Relaxed point defects in AlCdSbS (Pca21)

Each is one defect in a periodic cell, named by the atoms that it adds and removes. Nearby atoms may have rearranged, and its site needn't be the most stable one. Unless it was free, the lattice is the bulk crystal's, which may come from another functional.

One S vacancy (Al16Cd16S15Sb16), relaxed in r2SCAN+rVV10:
63
Lattice="-7.3441 -8.3079 7.0017 0 -16.6159 14.0033 14.6881 16.6159 0" pbc="T T T"
S 4.141 3.245 2.795
S 11.565 11.467 2.76
Al -0.475 -1.172 3.325
Al 3.254 1.213 3.348
Al 10.614 9.462 3.34
Al 6.869 7.11 3.36
Sb -0.734 -1.023 5.957
Sb 2.971 1.009 5.973
Sb 6.614 7.324 5.981
Sb 10.324 9.332 5.967
S -0.578 -5.179 6.281
S 3.126 -3.143 6.267
S 6.768 3.164 6.258
S 10.47 5.172 6.291
Al 0.459 -7.16 6.807
Al 4.17 -1.186 6.845
Al 7.792 1.191 6.819
Al 11.537 7.131 6.811
Cd 4.313 3.113 7.143
Cd -3.023 -5.216 7.211
Cd 0.69 -3.054 7.17
Cd 8.024 5.283 7.179
Sb 8.101 1.055 9.449
Sb -2.892 -9.297 9.459
Sb 0.688 -7.284 9.457
Sb 4.501 -1.056 9.47
S -6.774 -11.446 9.777
S 4.242 -5.163 9.765
S 0.577 -3.146 9.775
S 11.644 3.162 9.806
Al 7.088 -1.297 10.189
Al 3.194 -7.14 10.31
Al 10.592 1.2 10.341
Al -0.417 -9.506 10.401
Cd -4.328 -11.323 10.67
Cd -0.748 -5.238 10.658
Cd 3.008 -3.022 10.699
Cd 6.644 3.041 10.69
Sb 2.946 -7.266 12.944
Sb 6.683 -1.083 12.856
Sb -0.652 -9.408 13.049
Sb 10.309 1.05 12.971
S 10.417 -3.124 13.102
S 6.806 -5.169 13.313
S -0.452 -13.342 13.379
S 3.019 -11.407 13.376
Al 0.473 -15.383 13.821
Al 11.442 -1.198 13.79
Al 4.121 -9.461 13.857
Al 7.824 -7.156 13.867
Cd -2.906 -13.559 14.151
Cd 4.355 -5.27 14.219
Cd 8.087 -3.018 14.218
Cd 0.721 -11.164 14.83
Sb -2.974 -17.67 16.441
Sb 0.772 -15.593 16.445
Sb 4.369 -9.344 16.483
Sb 8.091 -7.313 16.498
S -6.749 -19.769 16.786
Cd 2.489 -11.244 17.398
Cd -4.35 -19.656 17.792
Cd -0.783 -13.807 17.801
Cd 6.735 -5.258 17.784
